Relaxed surfaces of CsSi6Ta24Te24 (P4/m)

Miller indices refer to the conventional cell with roughly a = 10.4 Å, c = 14.4 Å. A slab's termination, or an adsorbate's site, needn't be the most stable one. Unless it was free, the lattice is the bulk crystal's, which may come from another functional.

A (110) slab (3 Cs, 18 Si, 72 Ta and 72 Te atoms), relaxed in r2SCAN+rVV10:
165
Lattice="14.3923 0 0 0 14.7882 0 0 0 38.7137" pbc="T T F"
Te 2.395 1.21 8.13
Te 7.196 1.21 8.125
Te 11.998 1.21 8.13
Te 0 12.985 8.381
Te 4.792 12.979 8.378
Te 9.6 12.979 8.378
Ta 0 0.708 9.717
Ta 4.797 0.704 9.714
Ta 9.595 0.704 9.714
Ta 2.397 13.744 9.865
Ta 7.196 13.745 9.861
Ta 11.995 13.744 9.865
Te 0 3.543 10.082
Te 4.796 3.529 10.079
Te 9.596 3.529 10.079
Te 2.395 11.012 10.702
Te 7.196 11.021 10.698
Te 11.997 11.012 10.702
Ta 2.402 2.04 10.849
Ta 7.196 2.039 10.845
Ta 11.99 2.04 10.849
Ta 0 12.624 11.202
Ta 4.801 12.621 11.199
Ta 9.592 12.621 11.199
Si 1.202 0.01 11.893
Si 3.602 0.008 11.892
Si 5.999 0.008 11.889
Si 8.394 0.008 11.889
Si 10.791 0.008 11.892
Si 13.19 0.01 11.893
Cs 0 7.451 12.499
Ta 0 2.186 12.589
Ta 4.802 2.185 12.585
Ta 9.59 2.185 12.585
Ta 2.403 12.767 12.949
Ta 7.196 12.766 12.945
Ta 11.99 12.767 12.949
Te 2.397 3.791 13.109
Te 7.196 3.781 13.104
Te 11.995 3.791 13.109
Te 0 11.282 13.716
Te 4.796 11.283 13.705
Te 9.597 11.283 13.705
Ta 2.401 1.063 13.923
Ta 7.196 1.06 13.921
Ta 11.991 1.063 13.923
Ta 0 14.104 14.065
Ta 4.801 14.103 14.064
Ta 9.591 14.103 14.064
Te 0 1.813 15.418
Te 4.796 1.813 15.408
Te 9.596 1.813 15.408
Te 2.397 8.607 15.58
Te 7.196 8.608 15.587
Te 11.996 8.607 15.58
Te 2.398 13.598 15.677
Te 7.196 13.594 15.667
Te 11.994 13.598 15.677
Te 0 5.578 15.847
Te 4.794 5.599 15.837
Te 9.598 5.599 15.837
Ta 0 8.093 17.189
Ta 4.803 8.095 17.186
Ta 9.59 8.095 17.186
Ta 2.403 6.345 17.328
Ta 7.196 6.347 17.325
Ta 11.989 6.345 17.328
Te 0 10.922 17.552
Te 4.794 10.916 17.557
Te 9.598 10.916 17.557
Te 2.397 3.614 18.147
Te 7.196 3.622 18.142
Te 11.995 3.614 18.147
Ta 2.401 9.426 18.308
Ta 7.196 9.427 18.311
Ta 11.991 9.426 18.308
Ta 0 5.222 18.662
Ta 4.801 5.222 18.658
Ta 9.591 5.222 18.658
Cs 0 0 19.357
Si 1.202 7.394 19.357
Si 3.603 7.394 19.357
Si 5.999 7.394 19.357
Si 8.393 7.394 19.357
Si 10.789 7.394 19.357
Si 13.19 7.394 19.357
Ta 0 9.566 20.051
Ta 4.801 9.566 20.056
Ta 9.591 9.566 20.056
Ta 2.401 5.363 20.406
Ta 7.196 5.361 20.403
Ta 11.991 5.363 20.406
Te 2.397 11.174 20.567
Te 7.196 11.166 20.572
Te 11.995 11.174 20.567
Te 0 3.866 21.161
Te 4.794 3.872 21.157
Te 9.598 3.872 21.157
Ta 2.403 8.443 21.386
Ta 7.196 8.441 21.388
Ta 11.989 8.443 21.386
Ta 0 6.695 21.525
Ta 4.803 6.693 21.528
Ta 9.59 6.693 21.528
Te 0 9.21 22.866
Te 4.794 9.189 22.876
Te 9.598 9.189 22.876
Te 2.398 1.19 23.037
Te 7.196 1.194 23.047
Te 11.994 1.19 23.037
Te 2.397 6.181 23.134
Te 7.196 6.181 23.127
Te 11.996 6.181 23.134
Te 0 12.975 23.296
Te 4.796 12.976 23.305
Te 9.596 12.976 23.305
Ta 0 0.685 24.649
Ta 4.801 0.685 24.649
Ta 9.591 0.685 24.649
Ta 2.401 13.725 24.791
Ta 7.196 13.728 24.793
Ta 11.991 13.725 24.791
Te 0 3.506 24.997
Te 4.796 3.506 25.009
Te 9.597 3.506 25.009
Te 2.397 10.997 25.605
Te 7.196 11.007 25.609
Te 11.995 10.997 25.605
Ta 2.403 2.021 25.765
Ta 7.196 2.022 25.769
Ta 11.99 2.021 25.765
Ta 0 12.602 26.125
Ta 4.802 12.603 26.128
Ta 9.59 12.603 26.128
Cs 0 7.338 26.214
Si 1.202 14.778 26.821
Si 3.602 14.78 26.822
Si 5.999 14.78 26.825
Si 8.394 14.78 26.825
Si 10.791 14.78 26.822
Si 13.19 14.778 26.821
Ta 0 2.164 27.511
Ta 4.801 2.167 27.515
Ta 9.592 2.167 27.515
Ta 2.402 12.748 27.864
Ta 7.196 12.749 27.868
Ta 11.99 12.748 27.864
Te 2.395 3.776 28.011
Te 7.196 3.767 28.016
Te 11.997 3.776 28.011
Te 0 11.245 28.632
Te 4.796 11.259 28.634
Te 9.596 11.259 28.634
Ta 2.397 1.044 28.849
Ta 11.995 1.044 28.849
Ta 7.196 1.043 28.853
Ta 0 14.08 28.996
Ta 4.797 14.084 29
Ta 9.595 14.084 29
Te 0 1.804 30.333
Te 4.792 1.809 30.336
Te 9.6 1.809 30.336
Te 2.395 13.578 30.584
Te 7.196 13.578 30.589
Te 11.998 13.578 30.584

A (210) slab (3 Cs, 18 Si, 72 Ta and 72 Te atoms), relaxed in r2SCAN+rVV10 with the first 104 atoms held:
165
Lattice="14.3923 0 0 0 23.3821 0 0 0 33.5634" pbc="T T F"
Ta 7.196 16.444 12.449
Ta 2.401 16.444 12.45
Ta 11.992 16.444 12.45
Te 0 14.79 12.68
Te 4.795 14.798 12.681
Te 9.598 14.798 12.681
Te 0 8.778 12.866
Te 4.795 8.777 12.874
Te 9.598 8.777 12.874
Ta 0 20.539 13.465
Ta 4.8 20.541 13.464
Ta 9.592 20.541 13.464
Te 2.396 11.706 13.589
Te 7.196 11.704 13.596
Te 11.996 11.706 13.589
Ta 0 17.346 13.939
Ta 4.8 17.347 13.941
Ta 9.592 17.347 13.941
Cs 0 2.338 14.443
Te 2.396 6.16 14.429
Te 7.196 6.168 14.43
Te 11.996 6.16 14.429
Ta 7.196 19.049 14.367
Ta 2.401 19.051 14.367
Ta 11.992 19.051 14.367
Ta 2.401 9.008 14.52
Ta 7.196 9.009 14.519
Ta 11.992 9.008 14.52
Te 2.396 21.898 14.458
Te 7.196 21.891 14.457
Te 11.996 21.898 14.458
Ta 0 10.713 14.948
Ta 4.8 10.712 14.946
Ta 9.592 10.712 14.946
Te 2.396 16.353 15.298
Te 7.196 16.354 15.291
Te 11.996 16.353 15.298
Ta 0 7.519 15.422
Ta 4.8 7.517 15.423
Ta 9.592 7.517 15.423
Te 0 19.281 16.021
Te 4.795 19.282 16.013
Te 9.598 19.282 16.013
Te 0 13.268 16.207
Te 4.795 13.261 16.205
Te 9.598 13.261 16.205
Ta 2.401 11.615 16.437
Ta 7.196 11.615 16.438
Ta 11.992 11.615 16.437
Si 1.202 9.353 16.782
Si 3.602 9.353 16.782
Si 5.999 9.353 16.782
Si 8.394 9.353 16.782
Si 10.79 9.353 16.782
Si 13.19 9.353 16.782
Ta 2.401 7.091 17.127
Ta 7.196 7.091 17.125
Ta 11.992 7.091 17.127
Te 0 5.438 17.357
Te 4.795 5.445 17.358
Te 9.598 5.445 17.358
Te 0 22.807 17.543
Te 4.795 22.806 17.55
Te 9.598 22.806 17.55
Ta 0 11.187 18.142
Ta 4.8 11.189 18.141
Ta 9.592 11.189 18.141
Te 2.396 2.353 18.266
Te 7.196 2.351 18.273
Te 11.996 2.353 18.266
Ta 0 7.993 18.615
Ta 4.8 7.994 18.617
Ta 9.592 7.994 18.617
Ta 2.401 9.698 19.044
Ta 7.196 9.696 19.044
Ta 11.992 9.698 19.044
Te 2.396 12.545 19.134
Te 7.196 12.538 19.133
Te 11.996 12.545 19.134
Cs 0 16.367 19.12
Te 2.396 20.19 19.105
Te 7.196 20.197 19.107
Te 11.996 20.19 19.105
Ta 2.401 23.037 19.196
Ta 7.196 23.039 19.196
Ta 11.992 23.037 19.196
Ta 0 1.36 19.624
Ta 4.8 1.359 19.622
Ta 9.592 1.359 19.622
Te 2.396 7 19.974
Te 7.196 7.002 19.967
Te 11.996 7 19.974
Ta 0 21.548 20.098
Ta 4.8 21.546 20.099
Ta 9.592 21.546 20.099
Te 0 9.928 20.697
Te 4.795 9.929 20.69
Te 9.598 9.929 20.69
Te 0 3.915 20.883
Te 4.795 3.908 20.882
Te 9.598 3.908 20.882
Ta 2.401 2.262 21.113
Ta 7.196 2.262 21.115
Ta 11.992 2.262 21.113
Te 0 18.122 8.193
Te 4.793 18.115 8.191
Te 9.599 18.115 8.191
Te 2.395 21.052 8.925
Te 7.196 21.055 8.923
Te 11.997 21.052 8.925
Te 2.395 15.503 9.755
Te 7.196 15.516 9.759
Te 11.997 15.503 9.755
Ta 2.398 18.361 9.845
Ta 7.196 18.364 9.844
Ta 11.995 18.361 9.845
Ta 0 20.067 10.268
Ta 4.798 20.062 10.266
Ta 9.595 20.062 10.266
Cs 0 11.934 10.45
Ta 0 16.875 10.747
Ta 4.801 16.871 10.748
Ta 9.591 16.871 10.748
Te 0 22.635 11.523
Te 4.797 22.62 11.52
Te 9.596 22.62 11.52
Ta 2.403 20.961 11.766
Ta 7.196 20.963 11.765
Ta 11.989 20.961 11.766
Si 1.202 18.706 12.106
Si 3.602 18.703 12.106
Si 5.998 18.706 12.105
Si 8.394 18.706 12.105
Si 10.79 18.703 12.106
Si 13.191 18.706 12.106
Si 1.201 0 21.46
Si 3.601 0.002 21.459
Si 5.998 0.001 21.461
Si 8.394 0.001 21.461
Si 10.791 0.002 21.459
Si 13.191 0 21.46
Ta 2.403 21.123 21.796
Ta 7.196 21.122 21.797
Ta 11.989 21.123 21.796
Te 0 19.448 22.035
Te 4.797 19.464 22.038
Te 9.595 19.464 22.038
Ta 0 1.834 22.818
Ta 4.798 1.833 22.82
Ta 9.594 1.833 22.82
Ta 0 22.014 23.295
Ta 4.798 22.019 23.297
Ta 9.594 22.019 23.297
Ta 2.399 0.335 23.719
Ta 7.196 0.337 23.721
Ta 11.993 0.335 23.719
Te 2.398 3.181 23.804
Te 7.196 3.184 23.806
Te 11.995 3.181 23.804
Te 2.396 21.024 24.636
Te 7.196 21.025 24.638
Te 11.996 21.024 24.636
Te 0 0.577 25.367
Te 4.795 0.581 25.373
Te 9.597 0.581 25.373

A (120) slab (3 Cs, 18 Si, 72 Ta and 72 Te atoms), relaxed in r2SCAN+rVV10 with the first 92 atoms held:
165
Lattice="14.3923 0 0 0 23.3821 0 0 0 33.6642" pbc="T T F"
Te 2.396 4.643 12.866
Te 7.196 4.646 12.873
Te 11.996 4.643 12.866
Ta 2.401 17.103 13.789
Ta 7.196 17.102 13.788
Ta 11.992 17.103 13.789
Ta 2.401 20.339 13.758
Ta 7.196 20.338 13.759
Ta 11.992 20.339 13.758
Te 0 1.867 14.045
Te 0 7.464 14.023
Te 4.795 7.457 14.026
Te 9.598 7.457 14.026
Te 4.795 1.871 14.051
Te 9.598 1.871 14.051
Ta 0 18.718 14.439
Ta 4.8 18.72 14.44
Ta 9.592 18.72 14.44
Ta 0 4.664 14.549
Ta 4.8 4.662 14.548
Ta 9.592 4.662 14.548
Cs 0 11.691 14.494
Te 0 21.515 14.943
Te 4.795 21.511 14.936
Te 9.598 21.511 14.936
Te 0 15.918 14.965
Te 4.795 15.925 14.961
Te 9.598 15.925 14.961
Ta 2.401 3.043 15.229
Ta 7.196 3.044 15.228
Ta 11.992 3.043 15.229
Ta 2.401 6.279 15.199
Ta 7.196 6.28 15.2
Ta 11.992 6.279 15.199
Te 2.396 18.739 16.121
Te 7.196 18.736 16.115
Te 11.996 18.739 16.121
Ta 0 2.393 16.844
Ta 4.8 2.392 16.846
Ta 9.592 2.392 16.846
Si 1.202 4.676 16.832
Si 3.602 4.676 16.832
Si 5.999 4.676 16.832
Si 8.394 4.676 16.832
Si 10.79 4.676 16.832
Si 13.19 4.676 16.832
Ta 0 6.959 16.82
Ta 4.8 6.961 16.818
Ta 9.592 6.961 16.818
Te 2.396 8.642 16.799
Te 7.196 8.635 16.802
Te 11.996 8.642 16.799
Te 2.396 0.711 16.866
Te 7.196 0.717 16.862
Te 11.996 0.711 16.866
Te 2.396 13.996 17.543
Te 7.196 13.999 17.55
Te 11.996 13.996 17.543
Ta 2.401 6.31 18.435
Ta 7.196 6.309 18.436
Ta 11.992 6.31 18.435
Ta 2.401 3.074 18.465
Ta 7.196 3.073 18.464
Ta 11.992 3.074 18.465
Te 0 11.22 18.721
Te 4.795 11.224 18.728
Te 9.598 11.224 18.728
Te 0 16.816 18.699
Te 4.795 16.81 18.703
Te 9.598 16.81 18.703
Ta 0 4.689 19.115
Ta 4.8 4.691 19.116
Ta 9.592 4.691 19.116
Ta 0 14.017 19.226
Ta 4.8 14.015 19.224
Ta 9.592 14.015 19.224
Cs 0 21.044 19.17
Te 0 1.889 19.641
Te 4.795 1.896 19.638
Te 9.598 1.896 19.638
Te 0 7.486 19.619
Te 4.795 7.482 19.613
Te 9.598 7.482 19.613
Ta 2.401 12.396 19.906
Ta 7.196 12.397 19.905
Ta 11.992 12.396 19.906
Ta 2.401 15.632 19.875
Ta 7.196 15.633 19.876
Ta 11.992 15.632 19.875
Te 2.396 4.71 20.798
Te 7.196 4.707 20.791
Te 11.996 4.71 20.798
Te 2.396 18.675 8.205
Te 7.196 18.675 8.2
Te 11.996 18.675 8.205
Te 0 21.492 9.323
Te 4.795 21.485 9.338
Te 9.597 21.485 9.338
Te 0 15.889 9.376
Te 4.794 15.884 9.377
Te 9.599 15.884 9.377
Ta 0 18.689 9.871
Ta 4.797 18.686 9.87
Ta 9.595 18.686 9.87
Cs 0 1.913 10.408
Ta 2.404 20.307 10.533
Ta 7.196 20.306 10.529
Ta 11.988 20.307 10.533
Ta 2.398 17.072 10.554
Ta 7.196 17.074 10.552
Ta 11.994 17.072 10.554
Ta 0 20.985 12.138
Ta 4.804 20.986 12.138
Ta 9.588 20.986 12.138
Te 2.4 22.672 12.137
Te 7.196 22.664 12.132
Te 11.992 22.672 12.137
Te 2.396 14.734 12.197
Te 7.196 14.745 12.193
Te 11.996 14.734 12.197
Ta 0 16.424 12.169
Ta 4.802 16.422 12.17
Ta 9.591 16.422 12.17
Si 1.202 18.704 12.156
Si 3.602 18.702 12.158
Si 5.999 18.703 12.156
Si 8.393 18.703 12.156
Si 10.79 18.702 12.158
Si 13.19 18.704 12.156
Te 2.397 10.073 21.535
Te 7.196 10.073 21.534
Te 11.996 10.073 21.535
Ta 0 11.745 21.525
Ta 4.798 11.746 21.527
Ta 9.594 11.746 21.527
Si 1.201 14.03 21.51
Si 3.601 14.032 21.51
Si 5.998 14.03 21.51
Si 8.394 14.03 21.51
Si 10.792 14.032 21.51
Si 13.192 14.03 21.51
Ta 0 16.313 21.494
Ta 4.802 16.314 21.494
Ta 9.59 16.314 21.494
Te 2.397 18.004 21.462
Te 7.196 17.991 21.468
Te 11.995 18.004 21.462
Ta 2.399 12.43 23.138
Ta 7.196 12.429 23.138
Ta 11.993 12.43 23.138
Ta 2.399 15.669 23.11
Ta 7.196 15.664 23.112
Ta 11.993 15.669 23.11
Ta 0 14.054 23.796
Ta 4.798 14.053 23.796
Ta 9.594 14.053 23.796
Te 0 11.258 24.324
Te 4.796 11.256 24.327
Te 9.596 11.256 24.327
Te 0 16.858 24.284
Te 4.795 16.857 24.284
Te 9.597 16.857 24.284
Te 2.398 14.07 25.46
Te 7.196 14.065 25.464
Te 11.994 14.07 25.46

A (001) slab (1 Cs, 6 Si, 24 Ta and 24 Te atoms), relaxed in r2SCAN+rVV10 with the first 18 atoms held:
55
Lattice="10.4568 0 0 0 10.4568 0 0 0 29.5798" pbc="T T F"
Si 0 0 12.994
Ta 2.177 0.703 14.193
Te 6.925 1.803 14.188
Ta 9.754 2.177 14.193
Te 1.803 3.532 14.188
Te 8.653 6.925 14.188
Ta 0.703 8.279 14.193
Te 3.532 8.653 14.188
Ta 8.279 9.754 14.193
Si 0 0 15.394
Ta 8.42 1.034 16.592
Te 3.753 1.232 16.587
Ta 1.034 2.037 16.592
Te 9.224 3.753 16.587
Te 1.232 6.704 16.587
Ta 9.423 8.42 16.592
Te 6.704 9.224 16.587
Ta 2.037 9.423 16.592
Si 0 0 8.158
Ta 2.114 0.652 9.434
Te 7.007 1.81 9.383
Ta 9.805 2.114 9.434
Te 1.81 3.45 9.383
Te 8.646 7.007 9.383
Ta 0.652 8.343 9.434
Te 3.45 8.646 9.383
Ta 8.343 9.805 9.434
Si 0 0 10.657
Te 3.756 1.209 11.721
Te 9.248 3.756 11.721
Te 1.209 6.701 11.721
Te 6.701 9.248 11.721
Ta 8.426 1.043 11.781
Ta 1.043 2.03 11.781
Ta 9.413 8.426 11.781
Ta 2.03 9.413 11.781
Cs 5.228 5.228 11.898
Si 0 0 17.794
Ta 2.127 0.706 18.969
Te 6.857 1.8 18.978
Ta 9.751 2.127 18.969
Te 1.8 3.6 18.978
Te 8.657 6.857 18.978
Ta 0.706 8.33 18.969
Te 3.6 8.657 18.978
Ta 8.33 9.751 18.969
Si 0 0 20.38
Ta 8.354 1.038 21.155
Ta 1.038 2.102 21.155
Ta 9.418 8.354 21.155
Ta 2.102 9.418 21.155
Te 3.497 1.186 21.914
Te 9.271 3.497 21.914
Te 1.186 6.96 21.914
Te 6.96 9.271 21.914

A (001) slab (1 Cs, 6 Si, 24 Ta and 24 Te atoms), relaxed in r2SCAN+rVV10 with the first 19 atoms held:
55
Lattice="10.4568 0 0 0 10.4568 0 0 0 29.5747" pbc="T T F"
Ta 2.177 0.703 12.986
Te 6.925 1.803 12.99
Ta 9.754 2.177 12.986
Te 1.803 3.532 12.99
Te 8.653 6.925 12.99
Ta 0.703 8.279 12.986
Te 3.532 8.653 12.99
Ta 8.279 9.754 12.986
Si 0 0 14.184
Ta 8.42 1.032 15.386
Te 3.759 1.237 15.386
Ta 1.032 2.036 15.386
Te 9.22 3.759 15.386
Cs 5.228 5.228 15.386
Te 1.237 6.698 15.386
Ta 9.425 8.42 15.386
Te 6.698 9.22 15.386
Ta 2.036 9.425 15.386
Si 0 0 16.588
Te 7.112 1.625 7.717
Te 1.625 3.345 7.717
Te 8.832 7.112 7.717
Te 3.345 8.832 7.717
Ta 2.221 0.767 8.426
Ta 9.69 2.221 8.426
Ta 0.767 8.236 8.426
Ta 8.236 9.69 8.426
Si 0 0 9.183
Ta 8.449 0.995 10.601
Te 3.809 1.284 10.605
Ta 0.995 2.008 10.601
Te 9.172 3.809 10.605
Te 1.284 6.648 10.605
Ta 9.462 8.449 10.601
Te 6.648 9.172 10.605
Ta 2.008 9.462 10.601
Si 0 0 11.781
Ta 2.169 0.719 17.794
Ta 9.737 2.169 17.794
Ta 0.719 8.287 17.794
Ta 8.287 9.737 17.794
Te 6.925 1.766 17.853
Te 1.766 3.532 17.853
Te 8.69 6.925 17.853
Te 3.532 8.69 17.853
Si 0 0 18.921
Ta 8.48 0.974 20.153
Te 3.671 1.25 20.193
Ta 0.974 1.977 20.153
Te 9.207 3.671 20.193
Te 1.25 6.786 20.193
Ta 9.483 8.48 20.153
Te 6.786 9.207 20.193
Ta 1.977 9.483 20.153
Si 0 0 21.429

A (102) slab (2 Cs, 12 Si, 48 Ta and 48 Te atoms), relaxed in r2SCAN+rVV10 with the first 51 atoms held:
110
Lattice="10.4568 0 0 0 25.3873 0 0 0 30.52" pbc="T T F"
Ta 8.28 20.272 12.695
Ta 2.036 7.309 12.881
Te 6.698 7.14 12.997
Ta 9.754 11.314 13.039
Ta 1.034 23.889 13.115
Te 6.925 11.003 13.248
Si 0 8.84 13.286
Te 3.528 19.372 13.315
Si 0 21.532 13.282
Ta 9.425 6.481 13.45
Ta 0.704 19.059 13.53
Te 3.753 23.229 13.576
Ta 8.42 23.063 13.683
Ta 2.177 10.099 13.875
Te 9.224 13.969 14.118
Te 1.803 1.096 14.248
Te 8.659 17.947 14.296
Te 1.237 5.062 14.427
Ta 8.279 8.941 14.672
Ta 2.037 21.359 14.856
Te 6.704 21.199 14.973
Ta 9.754 25.365 15.012
Ta 1.034 12.558 15.096
Te 6.925 25.059 15.228
Cs 5.228 3.852 15.26
Te 3.532 8.032 15.292
Si 0 10.201 15.263
Si 0 22.89 15.257
Ta 9.423 20.533 15.424
Ta 0.703 7.726 15.508
Te 3.753 11.892 15.547
Ta 8.42 11.732 15.664
Ta 2.177 24.151 15.848
Te 9.22 2.642 16.093
Te 1.798 15.145 16.224
Te 8.653 6.608 16.272
Te 1.232 19.122 16.402
Ta 8.279 22.992 16.645
Ta 2.037 10.028 16.837
Te 6.704 9.862 16.944
Ta 9.752 14.032 16.99
Ta 1.032 1.223 17.07
Si 0 11.56 17.238
Te 6.929 13.719 17.205
Si 0 24.251 17.234
Te 3.532 22.088 17.272
Ta 9.423 9.203 17.405
Te 3.759 0.564 17.523
Ta 0.703 21.778 17.481
Ta 8.42 0.395 17.639
Ta 2.177 12.819 17.825
Te 1.725 9.316 8.095
Te 9.236 22.524 8.23
Te 7.113 7.999 9.042
Ta 0.981 21.123 9.233
Ta 9.75 8.771 9.255
Si 0.007 18.771 9.322
Te 3.681 20.493 9.623
Ta 8.492 20.32 9.787
Ta 2.251 7.525 10.102
Te 9.228 11.346 10.145
Cs 5.234 12.199 10.112
Te 1.781 23.702 10.241
Te 3.364 5.153 10.922
Ta 8.257 6.332 10.905
Ta 1.985 18.709 10.934
Te 6.786 18.46 11.016
Si 0.022 7.351 11.137
Ta 9.743 22.633 11.061
Ta 1.028 9.801 11.17
Te 6.934 22.27 11.224
Si 10.456 20.206 11.369
Ta 9.476 17.884 11.503
Te 3.841 9.162 11.645
Ta 0.74 5.088 11.747
Ta 8.476 9.006 11.711
Te 8.765 3.821 11.894
Ta 2.174 21.432 11.893
Te 9.221 25.319 12.141
Te 1.821 12.436 12.239
Te 1.244 16.456 12.421
Te 9.22 16.633 18.096
Te 8.648 20.666 18.266
Te 1.233 7.772 18.375
Te 1.697 3.909 18.615
Ta 8.283 11.66 18.625
Ta 9.736 2.618 18.761
Ta 1.974 24.096 18.806
Ta 0.986 15.208 19.021
Te 6.667 23.883 19.029
Si 0.001 12.887 19.152
Si 10.434 0.331 19.345
Te 3.52 10.815 19.293
Ta 9.431 23.258 19.299
Ta 0.711 10.457 19.457
Te 3.671 14.621 19.501
Ta 2.193 1.394 19.598
Te 7.134 2.487 19.619
Ta 8.474 14.389 19.585
Te 8.674 9.389 20.274
Ta 8.285 0.157 20.529
Te 1.147 21.822 20.456
Ta 1.965 12.77 20.732
Te 6.778 12.602 20.893
Si 10.451 14.319 21.198
Ta 9.474 11.967 21.284
Ta 0.605 24.397 21.327
Te 3.222 25.189 21.55
Te 1.217 10.566 22.288
Te 8.938 24.635 22.991

A (112) slab (3 Cs, 18 Si, 72 Ta and 72 Te atoms), relaxed in r2SCAN+rVV10 with the first 111 atoms held:
165
Lattice="14.7882 0 0 0 20.6356 0 0 0 35.3911" pbc="T T F"
Cs 7.394 20.076 12.539
Ta 6.685 12.985 12.741
Ta 1.042 2.574 12.838
Te 3.869 12.71 13.016
Ta 12.618 19.567 13.034
Te 5.612 5.557 13.276
Ta 9.432 9.012 13.265
Te 6.172 15.809 13.347
Si 0 0.278 13.4
Te 3.773 1.987 13.403
Te 3.629 8.881 13.392
Si 7.394 10.593 13.397
Ta 12.751 1.862 13.532
Te 1.782 5.31 13.516
Te 1.222 15.701 13.453
Ta 9.565 11.937 13.761
Te 3.533 18.798 13.782
Ta 6.353 8.298 13.96
Ta 0.71 18.521 14.052
Ta 14.079 4.344 14.464
Ta 8.437 14.562 14.555
Te 11.263 4.062 14.731
Ta 5.223 10.921 14.75
Ta 2.037 0.367 14.986
Te 13.005 17.544 15.002
Te 11.015 0.235 15.108
Si 0 1.952 15.12
Te 13.565 7.158 15.069
Si 7.394 12.265 15.114
Te 11.167 13.982 15.126
Te 8.617 7.06 15.165
Ta 5.357 13.85 15.248
Te 9.178 17.308 15.232
Ta 2.171 3.296 15.484
Te 10.919 10.156 15.503
Ta 13.746 20.29 15.68
Ta 8.103 9.873 15.77
Ta 6.684 16.332 16.182
Ta 1.041 5.919 16.274
Ta 12.617 2.28 16.473
Te 3.862 16.055 16.452
Te 5.612 8.907 16.718
Ta 9.431 12.356 16.702
Si 0 3.624 16.837
Te 3.765 5.336 16.842
Te 3.621 12.23 16.831
Si 7.394 13.939 16.834
Te 6.172 19.152 16.781
Te 1.222 19.043 16.887
Ta 12.751 5.205 16.969
Te 1.782 8.66 16.958
Te 3.525 1.507 17.218
Ta 9.564 15.286 17.2
Ta 6.352 11.643 17.396
Ta 0.709 1.232 17.493
Cs 0 14.777 17.696
Ta 14.079 7.686 17.898
Ta 8.437 17.911 17.995
Te 11.263 7.411 18.173
Ta 5.224 14.268 18.191
Te 13.006 0.258 18.433
Ta 2.038 3.713 18.422
Te 11.023 3.582 18.549
Te 13.566 10.51 18.504
Si 0 5.294 18.554
Te 8.616 10.402 18.61
Si 7.394 15.615 18.557
Te 11.167 17.324 18.56
Te 9.177 0.012 18.673
Ta 5.357 17.198 18.689
Ta 2.171 6.638 18.918
Te 10.927 13.499 18.939
Ta 13.747 2.999 19.117
Ta 8.104 13.222 19.209
Ta 6.685 19.681 19.621
Ta 1.042 9.263 19.712
Ta 12.617 5.622 19.907
Te 3.869 19.398 19.888
Ta 9.431 15.704 20.143
Te 6.171 1.859 20.226
Te 5.61 12.245 20.159
Te 1.223 1.761 20.322
Si 0 6.966 20.271
Te 3.773 8.683 20.283
Te 3.621 15.572 20.265
Si 7.394 17.289 20.277
Ta 12.751 8.551 20.405
Te 1.784 12.01 20.389
Ta 9.565 18.633 20.641
Te 3.525 4.857 20.66
Ta 6.352 14.992 20.836
Ta 0.709 4.574 20.927
Ta 14.078 11.033 21.339
Ta 8.435 0.62 21.431
Te 11.256 10.756 21.609
Ta 5.223 17.617 21.63
Te 13.006 3.608 21.875
Ta 2.037 7.057 21.859
Te 13.566 13.853 21.938
Te 11.159 0.037 21.999
Te 11.015 6.931 21.988
Si 0 8.64 21.991
Te 8.616 13.744 22.044
Si 7.394 18.961 21.994
Te 9.177 3.361 22.115
Ta 5.357 20.542 22.126
Ta 2.17 9.987 22.357
Te 10.919 16.844 22.375
Ta 13.746 6.344 22.553
Ta 8.103 16.569 22.65
Cs 7.394 9.478 22.853
Te 13.64 20.365 7.903
Te 9.12 10.545 8.403
Ta 6.68 9.581 9.395
Ta 1.016 20.041 9.519
Te 3.905 9.322 9.63
Te 3.486 18.863 9.689
Te 6.158 12.376 9.871
Te 1.785 2.007 10.044
Si 7.364 7.196 9.965
Ta 12.701 19.317 10.234
Ta 9.461 8.584 10.365
Ta 14.08 0.979 11.082
Ta 8.419 11.209 11.111
Te 11.195 0.773 11.268
Ta 5.277 7.603 11.366
Te 11.242 17.284 11.352
Si 14.77 19.086 11.539
Te 13.562 3.808 11.613
Te 11.131 10.568 11.624
Si 7.385 8.961 11.735
Ta 2.043 17.752 11.747
Ta 5.348 10.492 11.822
Te 9.185 13.96 11.796
Te 10.831 6.818 12.04
Ta 2.113 20.564 12.048
Ta 8.055 6.603 12.346
Ta 13.755 17.045 12.445
Ta 1.033 12.509 22.946
Ta 6.733 2.316 23.045
Ta 12.675 8.989 23.343
Te 3.957 2.1 23.351
Ta 12.745 11.802 23.644
Te 5.603 15.593 23.595
Ta 9.44 19.062 23.569
Si 7.403 20.593 23.656
Te 1.227 5.11 23.778
Te 3.657 18.986 23.767
Si 0.018 10.468 23.852
Ta 9.511 1.315 24.025
Te 3.546 12.27 24.039
Te 3.593 8.145 24.123
Ta 0.708 7.939 24.309
Ta 6.369 18.345 24.28
Ta 5.327 0.334 25.027
Ta 2.087 10.236 25.157
Te 13.003 6.911 25.347
Si 7.424 1.723 25.426
Te 8.63 17.178 25.52
Te 11.302 10.691 25.702
Te 10.884 20.232 25.761
Ta 13.772 9.513 25.872
Ta 8.108 19.973 25.996
Te 5.668 19.009 26.989
Te 1.148 9.189 27.488
